Relaxed structures from a DFT study of Al on Ti's site paired with one Ti vacancy in Al2Ti (Cmmm)

They can include metastable forms and reference structures, such as a clean host or a free molecule. Learned potentials proposed many of the starting structures, and made any amorphous part.

A periodic cell (Al97Ti46), relaxed in r2SCAN:
143
Lattice="-7.8275 0 11.9742 -7.8275 0 -11.9742 7.8275 -12.0748 0" pbc="T T T"
Al -1.958 -9.992 -9.978
Al -5.871 -2.084 -9.975
Al -7.826 -0.009 -9.969
Ti -0.001 -10.186 -7.979
Ti -1.971 -7.927 -7.971
Al -3.92 -6.039 -7.973
Ti -5.857 -4.151 -8.017
Al -9.786 0.001 -7.979
Al -5.869 -0.011 -7.964
Ti -7.826 -1.912 -7.948
Al -1.965 -9.993 -5.987
Al 1.961 -9.998 -5.986
Al -3.925 -8.108 -5.982
Al -0.004 -8.125 -5.987
Al -5.878 -5.975 -5.96
Al -1.965 -6.03 -5.982
Al -7.822 -3.975 -6.029
Al -3.919 -3.969 -5.979
Al -9.789 -2.066 -6.028
Al -5.87 -2.109 -5.963
Al -7.83 0 -5.978
Al -3.906 -0.003 -5.98
Ti -3.92 -10.174 -3.992
Ti 0.004 -10.189 -3.992
Ti 3.914 -10.187 -3.992
Ti -5.864 -7.907 -3.992
Ti -1.962 -7.928 -3.992
Ti 1.948 -7.942 -3.992
Al -0.003 -6.046 -3.992
Al -7.787 -5.922 -3.992
Al -3.965 -5.947 -3.992
Ti -1.932 -4.146 -3.992
Al -9.759 -3.921 -3.993
Ti -11.717 -1.916 -3.992
Ti -7.861 -1.911 -3.992
Ti -3.889 -1.898 -3.992
Al -9.797 -0.001 -3.992
Al -5.868 -0.037 -3.992
Al -3.92 -12.072 -2
Al -5.875 -9.986 -1.992
Al -1.965 -9.993 -1.997
Al 1.961 -9.998 -1.998
Al -7.823 -8.1 -2.005
Al -3.925 -8.108 -2.002
Al -0.004 -8.125 -1.997
Al 3.92 -8.114 -2.004
Al -9.776 -5.984 -2.014
Al -5.878 -5.975 -2.024
Al -1.966 -6.03 -2.002
Al 1.96 -6.033 -2.001
Al -11.741 -3.967 -1.98
Al -7.822 -3.975 -1.954
Al -3.919 -3.969 -2.005
Al 0 -3.96 -1.984
Al -9.789 -2.067 -1.956
Al -5.87 -2.109 -2.021
Al -1.951 -2.094 -1.998
Al -7.83 0 -2.006
Al -3.906 -0.003 -2.004
Ti -7.826 -10.191 0.009
Ti -3.92 -10.188 0.005
Ti -0.001 -10.186 -0.005
Ti 3.918 -10.19 -0.002
Ti -9.773 -7.925 -0.015
Ti -5.883 -7.934 -0.008
Ti -1.971 -7.927 -0.013
Ti 1.968 -7.93 -0.015
Al 0 -6.05 -0.004
Al -7.823 -6.035 -0.004
Al -3.92 -6.039 -0.011
Al 3.914 -6.044 -0.004
Ti -5.857 -4.151 0.033
Ti -1.946 -4.152 0.018
Ti 1.947 -4.152 0.018
Ti -11.74 -1.9 -0.014
Ti -7.826 -1.912 -0.036
Ti -3.917 -1.905 -0.026
Ti 0 -1.889 0.002
Al -13.699 -0.005 0.001
Al -9.786 0.001 -0.005
Al -5.869 -0.011 -0.02
Al -1.956 -0.006 -0.001
Ti -9.797 -4.157 0.057
Al -5.871 -9.995 2.003
Al -1.958 -9.992 1.994
Al 1.957 -9.995 1.987
Al -7.829 -8.127 2.001
Al -3.914 -8.128 1.997
Al -0.001 -8.127 1.989
Al 3.914 -8.128 1.993
Al -9.785 -6.058 2.001
Al -5.871 -6.057 1.997
Al -1.958 -6.058 1.989
Al 1.957 -6.057 1.993
Al -11.743 -3.958 1.999
Al -7.825 -3.957 1.997
Al -3.916 -3.958 1.991
Al 0.002 -3.957 1.994
Al -9.785 -2.084 1.996
Al -5.871 -2.084 1.99
Al -1.957 -2.084 1.994
Al -11.744 -0.01 2
Al -7.826 -0.009 1.985
Al -3.916 -0.01 1.99
Ti -1.97 -4.157 3.934
Ti -3.91 -10.19 3.992
Ti 0.001 -10.191 3.982
Ti 3.907 -10.188 3.986
Ti -5.86 -7.93 4.005
Ti -1.945 -7.925 4.005
Ti 1.945 -7.934 3.998
Al -7.827 -6.05 3.994
Al -3.913 -6.044 3.995
Al 0.004 -6.035 3.994
Ti -9.773 -4.152 3.972
Ti -5.88 -4.152 3.972
Ti -11.744 -1.905 4.016
Ti -7.828 -1.889 3.989
Ti -3.913 -1.9 4.004
Al -9.784 -0.006 3.991
Al -5.871 -0.005 3.989
Al 0.003 -12.073 5.985
Al 3.907 -12.072 5.99
Al -1.95 -9.985 5.987
Al 1.953 -9.986 5.983
Al -3.907 -8.114 5.995
Al 0.004 -8.1 5.995
Al -5.867 -6.033 5.991
Al -1.948 -5.984 6.005
Al -7.827 -3.96 5.974
Al -3.914 -3.967 5.97
Al -9.778 -2.094 5.989
Al -5.872 -2.092 5.99
Al -1.942 -12.066 7.982
Al 1.955 -12.073 7.982
Ti 0.002 -10.167 7.982
Ti -1.955 -7.915 7.982
Al -3.907 -6.003 7.982
Ti -5.904 -4.145 7.982
Ti -7.828 -1.891 7.982
Al 0.003 -12.073 9.979
Al -1.95 -9.985 9.978
Al -5.872 -2.092 9.974

A periodic cell (Al97Ti46), relaxed in r2SCAN:
143
Lattice="-7.8275 0 11.9742 -7.8275 0 -11.9742 7.8275 -12.0748 0" pbc="T T T"
Al 0.002 -12.07 -9.985
Al -1.958 -9.99 -9.978
Al -5.871 -2.078 -9.99
Al -1.957 -12.064 -7.978
Ti 0.005 -10.182 -7.986
Ti -1.947 -7.932 -7.997
Al -3.919 -6.049 -7.977
Ti -5.858 -4.138 -8.009
Ti -7.827 -1.894 -7.978
Al -5.869 0 -7.988
Al -3.909 -12.073 -5.976
Al -1.951 -9.985 -5.986
Al 1.96 -9.995 -5.99
Al -3.925 -8.112 -5.976
Al 0.002 -8.12 -5.995
Al -5.868 -6.07 -5.972
Al -1.967 -6.051 -5.984
Al -7.808 -3.972 -6.011
Al -3.919 -3.97 -5.991
Al -9.776 -2.062 -6.029
Al -5.867 -2.098 -5.991
Al -7.82 -0.002 -5.987
Al -3.917 -0.002 -5.991
Ti -3.891 -10.182 -3.993
Ti 0.007 -10.189 -3.993
Ti 3.91 -10.182 -3.993
Ti -1.942 -7.935 -3.993
Ti 1.943 -7.937 -3.992
Al -7.765 -6.113 -3.993
Al -3.968 -6.128 -3.993
Al -0.005 -6.039 -3.992
Ti -5.841 -4.161 -3.993
Ti -1.961 -4.152 -3.993
Al -9.755 -3.947 -3.995
Ti -11.715 -1.912 -3.993
Ti -7.842 -1.927 -3.993
Ti -3.913 -1.905 -3.993
Al -9.768 -0.017 -3.992
Al -5.867 -0.012 -3.993
Al -3.909 -12.073 -2.009
Al -5.875 -9.985 -2.017
Al -1.951 -9.985 -2
Al 1.96 -9.995 -1.995
Al -7.824 -8.105 -2.013
Al -3.925 -8.113 -2.01
Al 0.002 -8.12 -1.991
Al 3.913 -8.11 -1.997
Al -5.869 -6.07 -2.014
Al -1.968 -6.052 -2.002
Al -9.78 -6.005 -2.014
Al 1.957 -6.026 -2
Al -11.743 -3.962 -1.98
Al -7.808 -3.972 -1.974
Al -3.919 -3.97 -1.995
Al -0.008 -3.955 -1.993
Al -9.776 -2.063 -1.957
Al -5.867 -2.098 -1.995
Al -1.964 -2.085 -1.995
Al -7.82 -0.002 -1.998
Al -3.917 -0.003 -1.994
Al -5.872 -12.069 -0.022
Al -1.957 -12.063 -0.008
Al 5.869 -12.069 -0.001
Ti -7.825 -10.172 -0.021
Ti -3.922 -10.168 -0.026
Ti 0.005 -10.182 0.001
Ti 3.912 -10.186 0.004
Ti -9.795 -7.93 0.009
Ti -5.884 -7.925 0.002
Ti -1.947 -7.932 0.012
Ti 1.966 -7.921 -0.006
Al -7.823 -6.041 -0.011
Al -3.919 -6.049 -0.009
Al -0.002 -6.038 -0.005
Ti -9.771 -4.16 0.029
Ti -1.969 -4.155 -0.004
Ti -5.858 -4.138 0.024
Ti 1.943 -4.143 0.013
Ti -11.736 -1.897 -0.019
Ti -7.827 -1.894 -0.008
Ti -3.913 -1.885 0.008
Ti -0.006 -1.886 -0.005
Al -5.869 0.001 0.002
Al -3.916 -12.07 1.982
Al 0.002 -12.07 1.999
Al 3.911 -12.07 2.006
Al -5.871 -9.989 1.989
Al -1.958 -9.99 1.993
Al 1.956 -9.989 2
Al -7.827 -8.123 1.993
Al -3.916 -8.122 1.991
Al 0 -8.123 1.996
Al 3.912 -8.122 1.998
Al -9.785 -6.042 1.999
Al -5.872 -6.039 1.996
Al -1.958 -6.042 1.99
Al 1.956 -6.039 1.993
Al -11.741 -3.953 1.991
Al -7.827 -3.952 1.999
Al -3.914 -3.954 1.998
Al 0 -3.952 1.989
Al -9.784 -2.083 1.993
Al -5.871 -2.078 2.004
Al -1.957 -2.083 1.995
Al -1.958 -12.069 3.989
Al 1.956 -12.069 4.01
Ti -3.916 -10.185 3.985
Ti 0.002 -10.172 4.009
Ti 3.906 -10.168 4.015
Ti -5.861 -7.921 3.995
Ti -1.968 -7.93 3.98
Ti 1.944 -7.925 3.987
Al -7.829 -6.038 3.993
Al -3.914 -6.03 3.993
Al 0.005 -6.042 4
Ti -9.796 -4.155 3.992
Ti -1.944 -4.16 3.96
Ti -5.884 -4.143 3.976
Ti -11.741 -1.885 3.981
Ti -7.834 -1.886 3.994
Ti -3.908 -1.897 4.007
Al -0.008 -12.073 5.993
Al -1.965 -9.974 5.988
Al 1.952 -9.985 6.006
Al -3.915 -8.11 5.986
Al 0.004 -8.105 6.002
Al -5.87 -6.026 5.989
Al -1.952 -6.006 6.002
Al -7.835 -3.955 5.981
Al -3.915 -3.961 5.968
Al -9.792 -2.085 5.984
Al -5.873 -2.088 5.992
Al 1.954 -12.046 7.981
Ti -0.028 -10.177 7.981
Ti -1.976 -7.921 7.981
Al -3.916 -6.007 7.982
Ti -5.9 -4.139 7.982
Ti -7.833 -1.888 7.981
Al -9.801 -0.006 7.981
Al -0.009 -12.073 9.969
Al -1.965 -9.975 9.975
Al -5.873 -2.088 9.971
Al -3.914 -6.031 11.97

A periodic cell (Al97Ti46), relaxed in r2SCAN:
143
Lattice="-7.8275 0 11.9742 -7.8275 0 -11.9742 7.8275 -12.0748 0" pbc="T T T"
Al -1.95 -9.989 -9.977
Al -5.87 -2.083 -9.981
Al -7.825 0 -9.978
Al -1.941 -12.06 -7.983
Al 1.959 -12.07 -7.981
Ti 0.009 -10.172 -7.984
Ti -1.954 -7.931 -7.987
Al -3.913 -6.048 -7.982
Ti -5.857 -4.153 -7.997
Ti -7.824 -1.897 -7.971
Al 0.008 -12.07 -5.984
Al 3.912 -12.073 -5.988
Al -1.95 -9.994 -5.992
Al 1.96 -9.987 -5.982
Al -3.91 -8.126 -5.991
Al 0.009 -8.111 -5.994
Al -5.873 -6.033 -5.982
Al -1.948 -6.032 -5.997
Al -7.818 -3.963 -6.005
Al -3.912 -3.96 -5.99
Al -9.776 -2.062 -6.034
Al -5.866 -2.09 -5.983
Ti -3.912 -10.189 -3.997
Ti 0.003 -10.19 -3.985
Ti 3.914 -10.185 -3.986
Ti 1.943 -7.953 -3.982
Ti -5.859 -7.944 -3.99
Ti -1.945 -7.927 -4.006
Al -7.831 -6.015 -3.995
Al -3.911 -6.048 -3.994
Al 0.001 -6.04 -3.999
Ti -1.967 -4.153 -3.982
Ti -5.843 -4.144 -3.985
Al -9.787 -3.924 -4.004
Ti -11.728 -1.922 -4.014
Ti -7.843 -1.909 -3.992
Ti -3.908 -1.893 -3.991
Al -9.784 -0.013 -3.995
Al -5.867 -0.007 -3.986
Al -5.875 -9.999 -2.005
Al -1.958 -9.996 -1.994
Al 1.96 -10 -1.988
Al -7.838 -8.114 -2.007
Al -3.909 -8.127 -1.999
Al -0.007 -8.128 -1.99
Al 3.922 -8.116 -1.998
Al -9.788 -5.999 -2.014
Al -5.874 -6.037 -2.002
Al -1.958 -6.05 -1.993
Al 1.957 -6.038 -2
Al -11.745 -3.965 -1.983
Al -7.83 -3.964 -1.98
Al -3.906 -3.958 -1.988
Al -0.01 -3.958 -1.991
Al -9.786 -2.065 -1.96
Al -5.867 -2.094 -1.996
Al -1.958 -2.085 -1.992
Al -11.749 -0.005 -2.007
Al -7.821 -0.006 -1.991
Al -3.916 -0.008 -1.987
Ti -7.827 -10.189 -0.003
Ti -3.92 -10.188 -0.007
Ti -0.001 -10.187 0.004
Ti 3.918 -10.189 0.007
Ti -9.772 -7.923 0.012
Ti -5.883 -7.935 -0.027
Ti -1.97 -7.928 0.016
Ti 1.967 -7.93 -0.017
Al -0.001 -6.051 0
Al -7.822 -6.031 0.006
Al -3.92 -6.041 0.007
Al 3.914 -6.042 -0.001
Ti -9.795 -4.157 0.035
Ti -1.948 -4.152 0.002
Ti 1.944 -4.152 0.005
Ti -5.858 -4.15 -0.004
Ti -11.741 -1.901 -0.016
Ti -7.828 -1.917 0.007
Ti -3.915 -1.905 0.026
Ti -0.001 -1.889 0.001
Al -13.7 -0.004 -0.01
Al -9.785 -0.001 0.001
Al -5.87 -0.012 0.013
Al -1.957 -0.006 0.007
Al -5.871 -9.982 1.989
Al -1.964 -9.991 1.995
Al 1.957 -9.994 1.995
Al -7.813 -8.108 2.001
Al -3.929 -8.11 1.998
Al 0.002 -8.126 1.995
Al 3.912 -8.125 1.998
Al 1.957 -6.053 1.993
Al -9.774 -6.039 2.007
Al -5.87 -6.004 2.016
Al -1.963 -6.04 1.997
Al -11.749 -3.96 1.991
Al -7.805 -3.969 2.016
Al -3.931 -3.971 2.012
Al 0.009 -3.96 1.989
Al -9.789 -2.095 1.999
Al -5.87 -2.091 2.014
Al -1.951 -2.094 2
Al -11.743 -0.001 1.99
Al -7.836 -0.005 1.999
Al -3.905 -0.003 2.006
Ti -1.937 -4.152 3.945
Al -1.972 -12.067 3.986
Ti -3.919 -10.174 3.987
Ti 0.002 -10.191 3.987
Ti 3.908 -10.189 3.991
Ti -5.859 -7.9 4.005
Ti -1.96 -7.93 3.99
Ti 1.946 -7.928 4.006
Al -7.774 -5.959 3.991
Al -3.962 -5.96 3.99
Al 0 -6.04 3.992
Ti -9.801 -4.148 3.98
Ti -11.744 -1.888 3.988
Ti -7.849 -1.893 3.991
Ti -3.888 -1.9 4.005
Al -5.872 -0.034 3.994
Al -1.964 -9.983 5.984
Al 1.952 -9.997 5.986
Al -3.921 -8.099 5.989
Al -0.007 -8.114 5.991
Al -5.871 -5.993 5.972
Al -1.963 -5.989 5.992
Al -7.821 -3.969 5.968
Al -3.936 -3.972 5.951
Al -9.79 -2.094 5.978
Al -5.876 -2.093 5.975
Al -7.837 -0.001 5.978
Al -3.911 0 5.982
Ti -0.008 -10.182 7.977
Ti -1.97 -7.912 7.968
Al -3.924 -6.01 7.975
Ti -5.906 -4.143 7.998
Ti -7.832 -1.907 7.959
Al -9.786 -0.003 7.979
Al -5.877 -0.01 7.967
Al -1.957 -9.985 9.979
Al -5.876 -2.092 9.969
Al -7.826 -0.007 9.971

A periodic cell (Al97Ti46), relaxed in r2SCAN:
143
Lattice="-7.8275 0 11.9742 -7.8275 0 -11.9742 7.8275 -12.0748 0" pbc="T T T"
Al -0.002 -12.069 -9.984
Al -1.957 -9.988 -9.983
Al -5.871 -2.083 -9.979
Al -1.957 -12.069 -7.986
Al 1.957 -12.07 -7.978
Ti 0.002 -10.185 -7.983
Ti -1.957 -7.931 -7.994
Al -3.915 -6.04 -7.981
Ti -5.874 -4.157 -7.978
Ti -7.834 -1.898 -7.975
Al -1.957 -9.997 -5.991
Al 1.954 -9.986 -5.981
Al -3.907 -8.122 -5.993
Al -0.008 -8.122 -5.993
Al -5.877 -6.039 -5.974
Al -1.957 -6.038 -5.992
Al -7.833 -3.976 -5.992
Al -3.909 -3.956 -5.994
Al -9.785 -2.072 -6.026
Al -5.874 -2.091 -5.984
Al -7.824 -0.003 -5.986
Al -3.925 -0.002 -5.981
Ti -3.91 -10.193 -3.992
Ti -0.005 -10.193 -3.992
Ti 3.887 -10.192 -3.992
Ti -5.836 -7.944 -3.992
Ti -1.957 -7.931 -3.992
Ti 1.922 -7.944 -3.992
Al -7.854 -6.081 -3.992
Al -3.908 -6.039 -3.992
Al -0.007 -6.039 -3.992
Ti -5.837 -4.136 -3.992
Ti -1.957 -4.146 -3.992
Al -9.785 -3.978 -3.992
Ti -11.716 -1.926 -3.992
Ti -7.854 -1.926 -3.992
Ti -3.906 -1.889 -3.992
Al -9.785 -0.02 -3.992
Al -5.885 -0.018 -3.992
Al -5.868 -9.986 -2.002
Al -1.957 -9.997 -1.993
Al 1.954 -9.986 -2.002
Al -7.855 -8.095 -2.045
Al -3.907 -8.122 -1.99
Al -0.008 -8.122 -1.99
Al -9.785 -6.029 -2.023
Al -5.877 -6.039 -2.009
Al -1.957 -6.038 -1.992
Al 1.962 -6.039 -2.009
Al -11.736 -3.976 -1.992
Al -7.833 -3.976 -1.992
Al -3.909 -3.956 -1.99
Al -0.006 -3.956 -1.99
Al -9.785 -2.073 -1.958
Al -5.874 -2.091 -1.999
Al -1.957 -2.081 -1.992
Al -11.746 -0.003 -1.997
Al -7.824 -0.003 -1.997
Al -3.925 -0.002 -2.002
Al -5.872 -12.07 -0.006
Al -1.957 -12.069 0.003
Al 1.957 -12.071 -0.006
Al 5.87 -12.064 -0.013
Ti -7.835 -10.164 -0.028
Ti -3.917 -10.185 0
Ti 0.002 -10.185 0
Ti 3.92 -10.165 -0.028
Ti -9.785 -7.931 0.013
Ti -5.878 -7.922 -0.012
Ti -1.957 -7.931 0.011
Ti 1.964 -7.922 -0.012
Al -7.836 -6.041 -0.01
Al -3.915 -6.04 -0.002
Al 0 -6.04 -0.002
Ti -5.874 -4.157 -0.005
Ti 1.96 -4.157 -0.005
Ti -1.957 -4.146 0.012
Ti -11.736 -1.898 -0.009
Ti -7.834 -1.898 -0.009
Ti -3.916 -1.885 -0.002
Ti 0.001 -1.885 -0.002
Ti -9.785 -4.142 0.055
Al -3.912 -12.069 2.001
Al -0.002 -12.069 2.001
Al 3.915 -12.069 1.99
Al -5.871 -9.986 1.995
Al -1.957 -9.988 1.999
Al 1.956 -9.986 1.995
Al -7.821 -8.122 1.995
Al -3.921 -8.122 1.996
Al 0.006 -8.122 1.996
Al 3.906 -8.122 1.995
Al -9.785 -6.042 2
Al -5.871 -6.042 1.995
Al -1.957 -6.042 1.991
Al 1.956 -6.042 1.996
Al -11.752 -3.954 2.002
Al -7.818 -3.954 2.002
Al -3.924 -3.954 1.989
Al 0.01 -3.954 1.989
Al -9.785 -2.079 2.005
Al -5.871 -2.083 1.995
Al -1.957 -2.079 1.986
Ti -1.957 -4.142 3.936
Al -1.957 -12.064 4.004
Al 1.955 -12.071 3.997
Ti -3.907 -10.164 4.019
Ti -0.007 -10.164 4.019
Ti 3.911 -10.185 3.991
Ti -5.864 -7.922 4.003
Ti -1.957 -7.931 3.978
Ti 1.949 -7.922 4.003
Al -7.827 -6.04 3.993
Al -3.906 -6.041 4.001
Al -0.009 -6.041 4.001
Ti -5.868 -4.157 3.996
Ti -9.785 -4.146 3.978
Ti -11.744 -1.885 3.993
Ti -7.826 -1.885 3.993
Ti -3.908 -1.898 3.999
Al -1.957 -9.984 6.015
Al 1.959 -9.986 5.993
Al -3.887 -8.095 6.035
Al -0.028 -8.095 6.036
Al -5.866 -6.039 6
Al -1.957 -6.029 6.014
Al -7.833 -3.956 5.981
Al -3.909 -3.976 5.982
Al -9.785 -2.081 5.983
Al -5.868 -2.091 5.99
Al -7.817 -0.002 5.993
Al -3.918 -0.003 5.988
Al -1.957 -12.046 7.982
Ti 0.026 -10.192 7.982
Al -3.888 -6.082 7.982
Ti -5.905 -4.137 7.983
Ti -7.836 -1.889 7.983
Al -5.857 -0.018 7.982
Al -1.957 -9.984 9.95
Al -3.887 -8.095 9.93
Al -5.868 -2.091 9.975
Al -7.817 -0.002 9.972
Al -3.906 -6.041 11.964

A periodic cell (Al97Ti46), relaxed in r2SCAN:
143
Lattice="-7.8275 0 11.9742 -7.8275 0 -11.9742 7.8275 -12.0748 0" pbc="T T T"
Al -1.958 -9.988 -9.978
Al -5.871 -2.081 -9.984
Al -7.828 0 -9.977
Al -1.959 -12.069 -7.978
Al 1.958 -12.069 -7.978
Ti 0 -10.181 -7.982
Ti -1.974 -7.928 -7.967
Al -3.924 -6.041 -7.964
Ti -5.865 -4.159 -8.047
Ti -7.828 -1.894 -7.968
Al -7.828 -3.949 -6.068
Al 0 -12.071 -5.984
Al -1.962 -9.997 -5.987
Al 1.961 -9.997 -5.987
Al -3.924 -8.11 -5.978
Al 0 -8.126 -5.987
Al -5.923 -5.985 -5.966
Al -1.966 -6.032 -5.983
Al -3.923 -3.97 -6.011
Al -9.782 -2.071 -6.03
Al -5.874 -2.072 -6.03
Al -3.912 -0.005 -5.982
Ti -3.92 -10.184 -3.992
Ti 0 -10.192 -3.993
Ti 3.919 -10.184 -3.992
Ti -5.867 -7.923 -3.992
Ti -1.955 -7.936 -3.993
Ti 1.954 -7.936 -3.993
Al -3.952 -5.995 -3.993
Al 0 -6.046 -3.993
Ti -1.934 -4.151 -3.993
Al -9.665 -4.009 -3.993
Al -5.99 -4.009 -3.992
Ti -7.828 -1.95 -3.993
Ti -11.697 -1.945 -3.993
Ti -3.959 -1.946 -3.992
Al -9.786 -0.018 -3.993
Al -5.87 -0.018 -3.993
Al 0 -12.071 -2.001
Al -5.874 -9.986 -1.999
Al -1.962 -9.997 -1.998
Al 1.961 -9.997 -1.998
Al -7.828 -8.078 -2.023
Al -3.924 -8.11 -2.006
Al 0 -8.126 -1.998
Al 3.924 -8.11 -2.006
Al -9.733 -5.985 -2.019
Al -5.923 -5.985 -2.019
Al -1.966 -6.032 -2.002
Al 1.965 -6.032 -2.002
Al -11.733 -3.97 -1.974
Al -3.923 -3.97 -1.974
Al 0 -3.96 -1.986
Al -9.781 -2.072 -1.956
Al -5.874 -2.071 -1.955
Al -1.962 -2.097 -2.002
Al -11.744 -0.005 -2.003
Al -3.912 -0.005 -2.003
Al -7.828 -3.949 -1.917
Al -1.959 -12.069 -0.007
Al 1.958 -12.069 -0.007
Ti -7.828 -10.178 -0.004
Ti -3.918 -10.187 -0.001
Ti 0 -10.181 -0.003
Ti 3.917 -10.187 -0.002
Ti -9.772 -7.927 -0.013
Ti -5.884 -7.928 -0.013
Ti -1.974 -7.928 -0.018
Ti 1.973 -7.928 -0.018
Al 0 -6.051 -0.008
Al -7.828 -6.04 0.012
Al -3.924 -6.041 -0.02
Ti -1.947 -4.154 0.017
Ti 1.947 -4.154 0.017
Ti -11.739 -1.896 -0.011
Ti -7.828 -1.894 -0.017
Ti -3.916 -1.896 -0.011
Ti 0 -1.887 -0.003
Al -13.7 -0.001 -0.005
Al -1.956 -0.001 -0.005
Ti -9.79 -4.158 0.062
Ti -5.865 -4.159 0.062
Al -5.87 -9.988 1.996
Al -1.958 -9.988 1.993
Al 1.957 -9.988 1.993
Al -7.828 -8.125 2.004
Al -3.914 -8.128 1.995
Al 0 -8.125 1.985
Al 3.913 -8.128 1.995
Al -9.789 -6.059 2.006
Al -5.866 -6.059 2.006
Al -1.962 -6.059 1.984
Al 1.961 -6.059 1.984
Al -11.742 -3.961 1.995
Al -7.828 -3.957 2.005
Al -3.914 -3.961 1.995
Al 0 -3.957 1.984
Al -9.784 -2.081 1.999
Al -5.871 -2.081 1.999
Al -1.957 -2.081 1.991
Al -11.742 -0.003 1.995
Al -7.828 0 1.992
Al -3.914 -0.003 1.995
Ti -1.963 -4.159 3.927
Ti -3.91 -10.187 3.991
Ti 0 -10.178 3.994
Ti 3.909 -10.187 3.991
Ti -5.854 -7.928 4.007
Ti -1.944 -7.927 4.002
Ti 1.944 -7.928 4.002
Al -7.828 -6.051 3.997
Al -3.904 -6.041 4.01
Al 0 -6.04 3.978
Ti -9.775 -4.154 3.972
Ti -5.881 -4.154 3.972
Ti -11.744 -1.896 4
Ti -7.828 -1.887 3.992
Ti -3.912 -1.896 4
Al -9.784 -0.001 3.994
Al -5.872 -0.001 3.994
Al -1.954 -9.986 5.989
Al 1.953 -9.986 5.989
Al -3.904 -8.11 5.996
Al 0 -8.078 6.013
Al -5.863 -6.032 5.992
Al -1.905 -5.985 6.008
Al -7.828 -3.96 5.975
Al -3.905 -3.97 5.963
Al -9.789 -2.097 5.991
Al -5.867 -2.097 5.991
Al -7.828 -0.002 5.99
Al -3.916 -0.005 5.992
Ti 0 -10.157 7.982
Ti -1.962 -7.923 7.982
Al -3.877 -5.995 7.982
Ti -5.895 -4.151 7.982
Ti -7.828 -1.898 7.982
Al -9.785 -0.009 7.982
Al -5.871 -0.009 7.982
Al -1.954 -9.986 9.975
Al -5.867 -2.097 9.972
Al -7.828 -0.002 9.973
Al -3.904 -6.041 11.954
